Relaxed point defects in Mg3Ga3N5 (R3m)

Each is one defect in a periodic cell, named by the atoms that it adds and removes. Nearby atoms may have rearranged, and its site needn't be the most stable one. Unless it was free, the lattice is the bulk crystal's, which may come from another functional.

Mg in place of one N atom (Ga27Mg28N44, charge +1), loosely relaxed in r2SCAN:
99
Lattice="-4.973 -8.6135 0 4.973 -8.6135 0 1.6577 -4.7853 13.6244" pbc="T T T"
Mg -1.684 -10.608 0.91
Mg -3.355 -7.682 0.865
Mg 3.314 -7.677 0.945
Mg 0.055 -7.637 0.914
Mg -0.013 -13.442 0.966
Mg 1.686 -10.575 1.039
Mg -1.651 -4.785 1.005
Mg 1.651 -4.827 0.967
Mg -0.038 -1.976 1.023
N -3.318 -7.715 2.907
N -0.015 -13.432 3.007
N -1.681 -10.574 2.953
N 0.009 -7.685 2.965
N 3.292 -7.696 2.978
N -1.644 -4.818 3.036
N 1.641 -4.833 3.014
N -0.016 -1.973 3.046
N 1.656 -10.568 3.09
Ga 1.659 -14.41 3.442
Ga -1.653 -8.653 3.43
Ga -0.024 -17.265 3.459
Ga -1.673 -14.407 3.492
Ga -3.328 -11.542 3.508
Ga -0.029 -11.518 3.502
Ga 1.661 -8.637 3.532
Ga 0.002 -5.782 3.536
Ga 3.317 -11.534 3.556
N -0.038 -17.283 5.429
N 1.687 -14.405 5.405
N -1.607 -8.66 5.386
N -1.657 -14.416 5.479
N -3.316 -11.537 5.541
N -0.037 -11.497 5.533
N 3.324 -11.537 5.617
N 1.673 -8.645 5.599
N 0.008 -5.788 5.596
Ga 1.672 -16.373 5.926
Ga 0.024 -13.489 5.908
Ga 3.279 -13.476 5.981
Ga 1.647 -10.573 5.962
Ga -1.717 -10.493 5.95
Ga 5 -10.523 5.988
Ga -0.021 -7.725 6.03
Ga 1.715 -4.854 6.048
Ga 3.359 -7.671 6.05
Mg -0.17 -11.504 7.727
N 0.143 -13.456 7.816
Mg 1.628 -14.788 7.851
Mg 3.397 -11.504 7.917
N 5.008 -10.47 8.016
N -1.733 -10.443 7.999
Mg 1.675 -8.681 7.999
N -0.063 -7.726 8.033
N 3.395 -7.689 8.049
Mg -0.024 -5.773 8.003
N 1.702 -4.858 8.049
Mg 0.214 -17.144 8.071
N 3.171 -13.485 8.115
Mg -3.321 -11.529 8.067
N 1.607 -10.691 8.102
Mg -1.869 -8.508 8.076
Mg -1.502 -14.333 8.29
Mg 1.4 -12.69 9.106
Ga -1.616 -10.539 10.009
Ga 4.983 -10.524 10.038
Ga -0.007 -7.718 10.035
Ga 1.673 -16.246 10.094
Ga 1.687 -10.442 10.119
Ga 3.362 -7.724 10.057
Ga 1.674 -4.815 10.06
Ga 3.454 -13.48 10.186
N 1.679 -20.128 10.481
N 0.054 -11.549 10.517
N 3.324 -11.523 10.497
N 1.675 -8.595 10.533
N -0.013 -17.277 10.607
N 3.378 -17.285 10.62
N -1.656 -14.408 10.553
N 0.07 -5.814 10.565
N 1.684 -14.243 10.656
Ga -0.062 -13.456 11.107
Mg 1.643 -20.106 12.574
Mg -0.003 -17.281 12.637
Mg -1.864 -14.517 12.634
Mg 3.338 -11.5 12.591
Mg -0.004 -11.31 12.616
Mg 1.651 -8.629 12.629
Mg 3.319 -17.253 12.66
Mg 1.814 -14.461 12.686
Mg 4.977 -14.413 12.656
N -0.047 -13.432 13.212
N 1.664 -16.303 13.621
N 3.334 -13.429 13.602
N 4.972 -10.563 13.573
N -1.664 -10.546 13.594
N 1.661 -10.54 13.566
N -0.002 -7.689 13.621
N 3.287 -7.707 13.611
N 1.63 -4.825 13.576

Mg in place of one N atom (Ga27Mg28N44, charge +3), loosely relaxed in r2SCAN:
99
Lattice="-4.973 -8.6135 0 4.973 -8.6135 0 1.6577 -4.7853 13.6244" pbc="T T T"
N -4.954 -8.624 0.013
N -3.295 -5.756 0.031
Mg -1.658 -10.562 0.92
Mg 0.028 -7.636 0.936
Mg -0.007 -13.402 0.965
Mg 1.698 -10.542 0.964
Mg -3.297 -7.668 1
Mg 3.31 -7.661 0.959
Mg -1.612 -4.777 0.984
Mg 1.653 -4.79 0.97
Mg 0.007 -1.958 0.978
N -0.02 -13.382 3.033
N -1.66 -10.562 2.978
N 1.677 -10.543 3.013
N 3.287 -7.664 3.032
N 0.023 -7.648 2.995
N -1.632 -4.775 3.043
N 1.649 -4.787 3.043
N 0.002 -1.95 3.05
N -3.291 -7.68 3.156
Ga -0.098 -17.296 3.437
Ga 1.665 -14.24 3.433
Ga -1.51 -8.709 3.423
Ga -1.678 -14.357 3.503
Ga 0.012 -11.457 3.47
Ga 1.639 -8.646 3.484
Ga -3.309 -11.503 3.562
Ga 3.317 -11.493 3.575
Ga 0.009 -5.741 3.564
Ga 1.769 -16.331 5.168
N 0.008 -17.174 5.547
N -1.615 -14.39 5.522
N 1.627 -14.39 5.51
N 0.002 -11.394 5.485
N 1.594 -8.657 5.523
N -1.609 -8.646 5.545
N -3.293 -11.483 5.597
N 3.315 -11.491 5.614
N 0.007 -5.761 5.595
Ga -0.006 -13.219 5.878
Ga 3.163 -7.728 5.903
Ga 3.293 -13.439 6.096
Ga -1.635 -10.531 6.076
Ga 1.647 -10.534 6.094
Ga 4.985 -10.505 6.089
Ga 0.004 -7.667 6.072
Ga 1.689 -4.81 6.075
Mg 0.137 -15.371 6.831
N 0.076 -13.544 7.853
Mg -1.836 -8.507 7.957
N 3.488 -7.635 7.958
N 3.331 -13.434 8.089
Mg -3.276 -11.497 8.063
Mg 3.324 -11.5 8.065
N -1.63 -10.476 8.057
N 1.644 -10.534 8.061
N 5.004 -10.547 8.081
Mg 1.724 -8.585 8.146
N -0.04 -7.704 8.053
Mg 0.024 -5.77 8.09
N 1.673 -4.798 8.075
Mg 0.006 -11.59 8.194
Mg -1.649 -14.314 8.319
Mg 0.126 -17.298 8.405
Mg 1.733 -14.381 8.461
Ga 3.406 -13.373 10.145
Ga 4.999 -10.614 10.132
Ga -1.647 -10.499 10.053
Ga 1.691 -10.533 10.06
Ga -0.007 -7.683 10.055
Ga 1.638 -4.769 10.11
Ga 3.341 -7.675 10.177
Ga 1.717 -16.31 10.298
Ga 0.02 -13.392 10.397
N -1.64 -14.361 10.531
N 0.015 -11.485 10.511
N 1.685 -8.611 10.486
N 1.7 -20.107 10.565
N 0.02 -17.269 10.555
N 3.358 -17.25 10.612
N 5.007 -14.383 10.551
N 1.698 -14.349 10.581
N 3.331 -11.489 10.552
Mg 3.333 -11.48 12.639
Mg 1.666 -8.624 12.615
Mg 1.691 -20.108 12.669
Mg 0.005 -17.268 12.651
Mg 3.357 -17.254 12.685
Mg -1.683 -14.366 12.664
Mg 1.714 -14.365 12.68
Mg 5.003 -14.377 12.65
Mg 0.004 -11.449 12.651
N 0.01 -13.402 13.546
N 0.013 -19.154 13.598
N 1.673 -16.285 13.563
N 3.339 -13.406 13.585
N 1.671 -10.527 13.572
N 0.025 -7.67 13.592
N 3.323 -7.671 13.557

Mg in place of one N atom (Ga27Mg28N44, charge +5), loosely relaxed in r2SCAN:
99
Lattice="-4.973 -8.6135 0 4.973 -8.6135 0 1.6577 -4.7853 13.6244" pbc="T T T"
N 1.713 -8.611 0.028
N -3.28 -5.743 0.016
N -4.959 -8.63 0.06
Mg -1.673 -10.579 0.776
Mg -0.002 -13.414 0.891
Mg 1.808 -10.523 0.976
Mg -3.311 -7.656 0.968
Mg 3.331 -7.652 1.001
Mg 0.106 -7.567 0.971
Mg -1.587 -4.762 1.034
Mg 1.647 -4.796 1.007
Mg 0.008 -1.987 1.034
N -1.66 -10.552 2.842
N -0.024 -13.354 2.954
N 1.691 -10.552 2.988
N 0.03 -7.65 2.993
N 1.637 -4.787 3.046
N -3.292 -7.7 3.103
N 3.297 -7.68 3.06
N -1.632 -4.783 3.06
N -0.004 -1.96 3.094
Ga -0.08 -17.302 3.411
Ga 1.649 -14.242 3.399
Ga 0.003 -11.426 3.417
Ga -1.498 -8.723 3.405
Ga -1.681 -14.35 3.464
Ga 1.64 -8.662 3.493
Ga -3.292 -11.505 3.554
Ga 3.31 -11.514 3.611
Ga 0.006 -5.743 3.593
Ga 1.771 -16.334 5.127
N -1.62 -14.392 5.446
N 1.599 -14.399 5.432
N -0.024 -11.327 5.408
N 1.607 -8.675 5.53
N -1.601 -8.639 5.501
N 0.047 -17.172 5.637
N -3.275 -11.49 5.589
N 3.301 -11.532 5.641
N 0.001 -5.771 5.621
Ga -0.045 -13.157 5.758
Ga 3.17 -7.714 5.846
Ga 3.235 -13.508 6.075
Ga 1.631 -10.555 6.09
Ga -1.647 -10.49 6.081
Ga 4.988 -10.537 6.059
Ga 0.004 -7.691 6.071
Ga 1.719 -4.829 6.064
Mg 0.103 -15.269 6.739
N 0.006 -13.463 7.649
Mg 3.304 -11.602 8.007
Mg -3.28 -11.516 8.02
N 3.527 -7.557 7.96
Mg 0.022 -5.769 7.993
N 3.237 -13.584 8.103
N 1.644 -10.571 8.069
N 4.972 -10.621 8.072
N -1.667 -10.458 8.069
Mg 1.796 -8.607 8.12
N 0.058 -7.7 8.058
N 1.682 -4.815 8.079
Mg -0.037 -11.584 8.239
Mg -1.658 -8.534 8.246
Mg 0.008 -17.376 8.347
Mg -1.588 -14.239 8.413
Mg 1.477 -13.991 8.69
Ga 4.999 -10.65 10.1
Ga 1.706 -10.561 10.055
Ga -1.673 -10.537 10.099
Ga 0.076 -7.65 10.064
Ga 1.63 -4.77 10.094
Ga 3.442 -13.432 10.159
Ga 3.358 -7.648 10.171
N 0.054 -17.264 10.469
N 3.328 -17.199 10.476
N 0.009 -11.484 10.541
N 1.725 -8.63 10.498
N 1.688 -20.12 10.585
N -1.651 -14.352 10.564
N 5.034 -14.391 10.606
N 1.675 -14.345 10.64
N 3.339 -11.534 10.559
Ga 1.68 -16.284 10.986
Ga -0.028 -13.375 11.049
Mg -0.143 -17.382 12.59
Mg 3.487 -17.305 12.634
Mg 3.353 -11.489 12.636
Mg 1.678 -8.639 12.615
Mg 1.681 -20.13 12.656
Mg -1.842 -14.441 12.651
Mg 5.034 -14.362 12.674
Mg 1.845 -14.272 12.696
Mg 0.033 -11.319 12.663
N 1.656 -16.312 13.147
N -0.012 -13.405 13.198
N 4.982 -10.555 13.605
N 1.689 -10.52 13.597
N 0.046 -7.679 13.593
N 3.305 -7.697 13.557

Mg in place of one N atom (Ga27Mg28N44, charge -1), loosely relaxed in r2SCAN:
99
Lattice="-4.973 -8.6135 0 4.973 -8.6135 0 1.6577 -4.7853 13.6244" pbc="T T T"
N -1.669 -14.291 0.186
N -3.268 -11.524 0.153
Mg 0.23 -13.516 0.824
Mg -1.652 -10.273 0.817
Mg -3.324 -7.657 0.837
Mg 0.003 -7.659 0.824
Mg -1.66 -4.777 0.824
Mg 1.659 -10.526 0.89
Mg 3.31 -7.658 0.925
Mg 1.378 -4.943 0.877
Mg -0.007 -1.915 0.919
Mg -1.705 -12.471 1.842
N -0.065 -13.351 2.888
N -1.652 -10.607 2.884
N 1.664 -10.524 2.941
N -3.323 -7.658 2.901
N 0.007 -7.655 2.892
N -1.654 -4.776 2.892
N 1.692 -4.76 2.929
N 3.312 -7.695 2.967
N -0.035 -1.895 2.961
Ga 1.664 -14.346 3.446
Ga -1.649 -8.609 3.445
Ga -0.004 -17.229 3.506
Ga 3.307 -11.482 3.492
Ga 1.653 -8.624 3.49
Ga -0.022 -5.753 3.493
Ga -1.665 -14.467 3.559
Ga -3.417 -11.428 3.563
Ga 0.076 -11.439 3.58
N 1.658 -14.321 5.41
N -1.629 -8.634 5.407
N 0.017 -17.218 5.482
N -1.649 -14.363 5.495
N -3.318 -11.473 5.498
N 0.009 -11.48 5.528
N 3.321 -11.476 5.47
N 1.666 -8.621 5.467
N 0.007 -5.739 5.476
Ga 1.701 -16.246 5.959
Ga 0.008 -13.417 6.044
Ga 3.301 -13.372 6.019
Ga -1.669 -10.514 6.048
Ga 0.017 -7.687 6.017
Ga 1.678 -4.774 6.038
Ga 1.691 -10.513 6.068
Ga 4.963 -10.517 6.068
Ga 3.315 -7.674 6.057
N 1.714 -16.235 7.856
Mg 0.061 -17.185 8.008
N -0.007 -13.412 7.983
N 3.315 -13.375 7.96
N -1.676 -10.528 7.984
N 1.665 -10.524 7.996
N 4.975 -10.479 8.007
N 0.016 -7.669 7.957
N 3.346 -7.675 7.992
Mg -0.005 -5.747 8.018
N 1.658 -4.784 7.969
Mg -0.002 -11.485 8.09
Mg -1.664 -14.396 8.203
Mg 1.667 -14.362 8.162
Mg -3.356 -11.47 8.217
Mg 3.356 -11.452 8.238
Mg -1.661 -8.603 8.168
Mg 1.7 -8.598 8.23
Ga -0.002 -13.405 10.036
Ga 3.319 -13.414 10.011
Ga -1.664 -10.529 10.038
Ga 1.644 -10.535 10.049
Ga -0.007 -7.653 10.015
Ga 1.653 -4.798 10.021
Ga 1.47 -16.382 10.062
Ga 3.533 -7.747 10.305
N 3.337 -17.218 10.416
N -1.678 -14.301 10.443
N 1.678 -14.344 10.422
N 3.262 -11.551 10.42
N -3.267 -11.548 10.444
N -0.009 -11.492 10.42
Ga 5.011 -10.305 10.354
N 1.584 -8.626 10.429
N 4.971 -14.361 10.455
Mg 1.625 -20.095 12.49
Mg -0.073 -17.285 12.525
Mg 3.316 -17.196 12.466
Mg -1.677 -14.376 12.489
Mg 1.688 -14.37 12.47
Mg 4.98 -14.351 12.535
Mg -0.004 -11.487 12.465
Mg 3.36 -11.453 12.474
Mg 1.706 -8.59 12.474
N -0.001 -13.355 13.416
N 1.609 -10.555 13.413
N -1.618 -10.548 13.419
N 3.322 -13.394 13.48
N 0.006 -7.651 13.482
N 1.652 -4.786 13.497
N 1.618 -16.292 13.597

Mg in place of one N atom (Ga27Mg28N44, charge -3), loosely relaxed in r2SCAN:
99
Lattice="-4.973 -8.6135 0 4.973 -8.6135 0 1.6577 -4.7853 13.6244" pbc="T T T"
N -3.33 -11.426 0.012
N -1.648 -14.351 0.172
Mg -1.651 -10.49 0.919
Mg -1.656 -4.735 0.902
Mg 0.035 -13.353 1.007
Mg 1.675 -10.515 0.971
Mg -3.33 -7.588 0.955
Mg 0.016 -7.571 0.975
Mg 3.316 -7.627 1.001
Mg 1.62 -4.76 0.994
Mg -0.026 -1.909 0.969
N 0.004 -13.383 3.036
N -1.649 -10.523 2.976
N 1.639 -10.525 3.002
N -3.316 -7.656 2.983
N 3.304 -7.673 3.027
N -0.007 -7.637 3.014
N -1.659 -4.806 2.95
N 1.637 -4.806 3.011
N -0.015 -1.934 3
Ga -0.002 -17.237 3.509
Ga -1.663 -14.359 3.507
Ga 1.662 -14.353 3.52
Ga -3.3 -11.503 3.476
Ga 3.287 -11.515 3.487
Ga -1.658 -8.617 3.511
Ga 1.646 -8.615 3.527
Ga -0.01 -11.474 3.554
Ga -0.014 -5.724 3.563
N 3.274 -11.55 5.44
N -3.263 -11.538 5.433
N 0.016 -17.26 5.462
N -1.64 -14.37 5.495
N 1.658 -14.369 5.494
N -1.641 -8.626 5.497
N 1.65 -8.631 5.515
N -0.001 -11.493 5.587
N -0.003 -5.727 5.584
Ga 4.981 -10.626 5.909
Ga 1.658 -16.281 6.024
Ga -1.72 -10.523 6.038
Ga 1.72 -10.536 6.035
Ga 0.001 -7.668 6.039
Ga 3.338 -7.671 6.011
Ga 0.006 -13.466 6.055
Ga 3.253 -13.404 6.105
Ga 1.725 -4.785 6.092
N 4.96 -10.684 7.743
Mg -0.01 -11.47 7.849
N 1.631 -16.347 7.925
N 3.341 -7.738 7.923
Mg 0.005 -17.402 7.964
N -0.005 -13.408 8.03
N 1.668 -10.551 8.016
N -1.69 -10.543 8.016
N -0.001 -7.638 8.002
Mg 0 -5.706 8.031
N 3.238 -13.453 8.067
Mg -1.661 -8.604 8.149
Mg 1.661 -8.612 8.11
N 1.724 -4.828 8.063
Mg -1.613 -14.491 8.347
Mg -3.378 -11.491 8.287
Mg 3.357 -11.5 8.275
Mg 1.601 -14.495 8.388
Ga -0.019 -13.094 9.978
Ga -1.651 -10.533 10.047
Ga 1.639 -10.529 10.043
Ga 0.011 -7.646 10.031
Ga 1.452 -16.945 10.131
Ga 3.302 -13.406 10.099
Ga 3.524 -8.255 10.098
Ga 1.677 -4.802 10.104
N 1.693 -20.155 10.513
N 4.975 -14.364 10.539
N 3.277 -11.538 10.496
Ga 4.947 -10.291 10.454
N -1.567 -8.645 10.46
N 1.592 -8.637 10.462
N -1.582 -14.176 10.578
N 1.57 -14.075 10.607
N -0.008 -11.335 10.574
Mg 0.049 -15.25 11.18
Mg 3.265 -17.179 12.537
Mg 1.72 -8.572 12.538
Mg 1.616 -20.009 12.598
Mg 4.978 -14.315 12.619
Mg 0.004 -11.439 12.604
Mg 3.365 -11.397 12.591
Mg 0.006 -17.384 12.682
Mg -1.789 -14.244 12.666
Mg 1.798 -14.209 12.678
N 0 -13.36 13.549
N 0.001 -7.619 13.543
N 3.31 -19.095 13.565
N 1.677 -16.198 13.618
N 3.357 -13.333 13.614
N 6.596 -13.343 13.608
N 1.666 -10.486 13.553

Mg in place of one N atom (Ga27Mg28N44, charge +2, atomic moments summing to 0.6 μB), loosely relaxed in r2SCAN:
99
Lattice="-4.973 -8.6135 0 4.973 -8.6135 0 1.6577 -4.7853 13.6244" pbc="T T T"
Mg -1.679 -10.613 0.906
Mg -3.357 -7.68 0.882
Mg 3.313 -7.676 0.95
Mg 0.059 -7.639 0.922
Mg -0.012 -13.438 0.963
Mg 1.687 -10.58 1.03
Mg -1.652 -4.785 1.01
Mg 1.656 -4.826 0.963
Mg -0.036 -1.979 1.024
N -3.315 -7.713 2.948
N -0.011 -13.433 3.019
N -1.677 -10.569 2.96
N 0.006 -7.691 2.98
N 3.295 -7.698 2.99
N 1.64 -4.829 3.011
N 1.657 -10.568 3.085
N -1.648 -4.819 3.052
N -0.017 -1.968 3.055
Ga 1.658 -14.402 3.448
Ga -1.643 -8.659 3.443
Ga -0.03 -17.267 3.458
Ga -1.679 -14.405 3.49
Ga -3.327 -11.542 3.508
Ga -0.025 -11.515 3.501
Ga 1.662 -8.641 3.531
Ga 0.006 -5.782 3.534
Ga 3.315 -11.53 3.554
N 1.691 -14.417 5.448
N -1.618 -8.657 5.434
N -0.033 -17.272 5.47
N -1.66 -14.41 5.475
N -3.315 -11.537 5.541
N -0.034 -11.493 5.532
N 3.324 -11.533 5.616
N 1.671 -8.648 5.598
N 0.013 -5.786 5.595
Ga 1.667 -16.371 5.806
Ga 0.006 -13.477 5.908
Ga 3.302 -13.462 5.974
Ga 1.649 -10.573 5.969
Ga -1.716 -10.51 5.959
Ga 5.001 -10.535 5.991
Ga -0.008 -7.715 6.037
Ga 3.336 -7.655 6.056
Ga 1.715 -4.851 6.051
Mg -0.165 -11.503 7.729
Mg 1.631 -14.751 7.778
N 0.135 -13.453 7.812
Mg 3.392 -11.505 7.923
N -1.733 -10.454 8.001
N 5.007 -10.478 8.014
Mg 1.671 -8.689 8.003
N -0.054 -7.719 8.033
N 3.376 -7.678 8.049
Mg -0.021 -5.768 8.004
N 1.701 -4.856 8.05
Mg 0.169 -17.157 8.061
N 3.174 -13.485 8.117
Mg -3.323 -11.533 8.065
N 1.605 -10.693 8.107
Mg -1.835 -8.527 8.087
Mg -1.506 -14.326 8.294
Mg 1.39 -12.7 9.108
Ga -1.617 -10.558 10.006
Ga 4.988 -10.536 10.032
Ga 0.006 -7.703 10.031
Ga 1.666 -16.24 10.133
Ga 1.686 -10.445 10.122
Ga 3.346 -7.712 10.051
Ga 1.673 -4.813 10.06
Ga 3.461 -13.478 10.175
N 1.68 -20.127 10.487
N 0.056 -11.552 10.529
N 3.323 -11.525 10.5
N 1.673 -8.598 10.541
N 0.006 -17.258 10.556
N 3.349 -17.264 10.562
N -1.662 -14.407 10.557
N 5.043 -14.425 10.569
N 1.677 -14.279 10.622
Ga -0.072 -13.461 11.114
Mg 1.648 -20.112 12.583
Mg 0 -17.283 12.618
Mg 3.322 -17.255 12.643
Mg -1.867 -14.515 12.642
Mg 3.34 -11.502 12.598
Mg 0.001 -11.319 12.631
Mg 1.652 -8.633 12.639
Mg 1.82 -14.461 12.679
Mg 4.98 -14.411 12.661
N -0.037 -13.438 13.204
N 1.665 -16.306 13.6
N 3.333 -13.43 13.599
N 4.975 -10.56 13.567
N -1.66 -10.545 13.594
N 1.663 -10.544 13.574
N -0.002 -7.693 13.616
N 3.295 -7.71 13.603
N 1.632 -4.825 13.593

Mg in place of one N atom (Ga27Mg28N44, charge +4, atomic moments summing to 0.4 μB), loosely relaxed in r2SCAN:
99
Lattice="-4.973 -8.6135 0 4.973 -8.6135 0 1.6577 -4.7853 13.6244" pbc="T T T"
N -4.961 -8.629 0.033
N 1.707 -8.609 0.016
N -3.282 -5.748 0.018
Mg -1.673 -10.571 0.789
Mg -0.006 -13.417 0.894
Mg 1.791 -10.524 0.973
Mg -3.318 -7.664 0.967
Mg 3.33 -7.653 0.986
Mg 0.093 -7.572 0.966
Mg -1.588 -4.763 1.027
Mg 1.639 -4.795 1.014
Mg 0.003 -1.972 1.022
N -1.653 -10.56 2.854
N -0.023 -13.367 2.95
N 1.684 -10.547 2.99
N 3.288 -7.673 3.032
N 0.026 -7.649 2.989
N -3.289 -7.698 3.102
N -1.631 -4.775 3.052
N 1.639 -4.787 3.056
N -0.005 -1.955 3.073
Ga -0.097 -17.297 3.44
Ga 1.655 -14.249 3.399
Ga 0.007 -11.448 3.438
Ga -1.502 -8.725 3.41
Ga -1.676 -14.357 3.476
Ga 1.644 -8.651 3.498
Ga -3.299 -11.498 3.556
Ga 3.313 -11.503 3.606
Ga 0.001 -5.741 3.591
Ga 1.782 -16.339 5.137
N 1.619 -14.399 5.426
N -0.014 -11.37 5.421
N 0.014 -17.17 5.545
N -1.623 -14.394 5.466
N -1.6 -8.664 5.486
N 1.597 -8.666 5.534
N -3.28 -11.477 5.594
N 3.303 -11.51 5.637
N -0.002 -5.771 5.616
Ga -0.02 -13.195 5.822
Ga 3.161 -7.715 5.892
Ga 3.245 -13.479 6.09
Ga 1.621 -10.55 6.098
Ga -1.624 -10.514 6.1
Ga 4.985 -10.503 6.076
Ga -0.015 -7.693 6.075
Ga 1.709 -4.82 6.058
Mg 0.148 -15.331 6.767
N 0.071 -13.52 7.703
Mg -3.28 -11.503 8.026
Mg 3.314 -11.537 8.017
N 3.516 -7.603 7.973
Mg 0.019 -5.763 8.003
N 3.272 -13.499 8.104
N 1.631 -10.554 8.067
N -1.627 -10.484 8.072
N 4.991 -10.548 8.08
Mg 1.751 -8.597 8.124
N -0.009 -7.702 8.055
N 1.689 -4.812 8.07
Mg -1.776 -8.519 8.173
Mg 0.001 -11.644 8.284
Mg 0.142 -17.29 8.42
Mg -1.58 -14.259 8.378
Mg 1.585 -14.265 8.616
Ga 0.026 -7.655 10.048
Ga 3.422 -13.389 10.128
Ga 4.996 -10.623 10.104
Ga -1.664 -10.523 10.072
Ga 1.696 -10.54 10.053
Ga 3.346 -7.656 10.136
Ga 1.632 -4.771 10.082
N 0.03 -17.258 10.531
N 3.324 -17.218 10.522
N 0.012 -11.478 10.545
N 1.699 -8.613 10.495
N 1.687 -20.115 10.572
N -1.648 -14.354 10.55
N 5.015 -14.379 10.581
N 1.691 -14.345 10.636
N 3.335 -11.5 10.562
Ga 1.68 -16.29 10.984
Ga -0.009 -13.379 10.971
Mg 1.68 -20.126 12.644
Mg -0.151 -17.371 12.61
Mg 3.483 -17.31 12.642
Mg -1.824 -14.434 12.636
Mg 3.35 -11.482 12.635
Mg 1.672 -8.627 12.612
Mg 5.025 -14.361 12.653
Mg 1.836 -14.269 12.688
Mg 0.024 -11.339 12.655
N 1.657 -16.306 13.18
N -0.006 -13.407 13.223
N 4.978 -10.552 13.604
N 1.682 -10.518 13.592
N 0.039 -7.673 13.592
N 3.301 -7.689 13.566

Mg in place of one N atom (Ga27Mg28N44, charge -2, atomic moments summing to 0.5 μB), loosely relaxed in r2SCAN:
99
Lattice="-4.973 -8.6135 0 4.973 -8.6135 0 1.6577 -4.7853 13.6244" pbc="T T T"
N -1.649 -14.344 0.039
Mg -1.652 -10.5 0.926
Mg -1.655 -4.743 0.92
Mg 0.027 -13.357 0.974
Mg 1.682 -10.52 0.987
Mg -3.332 -7.598 0.961
Mg 0.017 -7.579 0.975
Mg 3.323 -7.616 0.979
Mg 1.636 -4.756 0.969
Mg -0.024 -1.91 0.982
N -0.002 -13.393 3.015
N -1.659 -10.532 3
N 1.648 -10.534 3.03
N -3.326 -7.668 2.999
N 3.311 -7.669 3.023
N -0.008 -7.643 3.017
N -1.663 -4.805 2.975
N 1.646 -4.803 3.007
N -0.016 -1.936 3.026
Ga -0.007 -17.244 3.535
Ga -1.659 -14.36 3.516
Ga 1.652 -14.363 3.516
Ga -3.311 -11.504 3.508
Ga -0.011 -11.488 3.546
Ga 3.298 -11.52 3.522
Ga -1.662 -8.618 3.514
Ga 1.647 -8.613 3.524
Ga -0.01 -5.73 3.556
N 0.004 -17.276 5.528
N -1.64 -14.374 5.503
N 1.649 -14.382 5.497
N -3.287 -11.535 5.498
N 3.291 -11.549 5.509
N -1.647 -8.623 5.509
N 1.646 -8.623 5.521
N -0.001 -11.505 5.582
N -0.002 -5.735 5.576
Ga 1.668 -16.277 6.043
Ga 4.976 -10.631 5.993
Ga -1.701 -10.52 6.03
Ga 1.698 -10.527 6.021
Ga -0.005 -7.663 6.041
Ga 3.311 -7.659 6.028
Ga 0.007 -13.472 6.068
Ga 3.254 -13.443 6.099
Ga 1.715 -4.815 6.092
Mg -0.007 -11.47 7.847
Mg -0.005 -17.344 7.893
N 4.962 -10.661 7.91
N 1.631 -16.347 7.974
N -0.001 -13.404 8.036
N -1.671 -10.53 8.009
N 1.656 -10.536 8.009
N 3.326 -7.729 7.961
N -0.006 -7.633 8.005
N 3.235 -13.475 8.064
Mg 1.644 -8.607 8.103
Mg -0.002 -5.711 8.059
N 1.721 -4.848 8.058
Mg -3.314 -11.527 8.198
Mg 3.299 -11.538 8.171
Mg -1.655 -8.599 8.151
Mg -1.609 -14.478 8.373
Mg 1.598 -14.492 8.427
Ga -0.015 -13.062 9.984
Ga -1.647 -10.52 10.04
Ga 1.647 -10.515 10.037
Ga 0.01 -7.641 10.036
Ga 3.31 -13.385 10.102
Ga 4.96 -10.388 10.095
Ga 3.494 -8.222 10.096
Ga 1.672 -4.788 10.107
Ga 1.469 -16.932 10.164
N 1.679 -20.129 10.483
N 4.975 -14.353 10.537
N 3.309 -11.504 10.478
N -1.563 -8.641 10.469
N 1.59 -8.631 10.471
N -1.583 -14.143 10.579
N 1.577 -14.036 10.614
N -0.003 -11.311 10.577
Mg 0.05 -15.211 11.157
Mg 3.29 -17.179 12.55
Mg 1.641 -20.034 12.574
Mg 0.013 -17.351 12.618
Mg 4.979 -14.322 12.625
Mg 0.007 -11.445 12.611
Mg 3.348 -11.42 12.576
Mg 1.697 -8.573 12.55
Mg -1.786 -14.253 12.671
Mg 1.802 -14.224 12.688
N 3.313 -19.103 13.565
N -1.667 -16.218 13.616
N 1.68 -16.206 13.616
N 0.002 -13.371 13.556
N 3.36 -13.336 13.62
N 6.599 -13.347 13.606
N 1.669 -10.491 13.557
N 0.005 -7.623 13.557
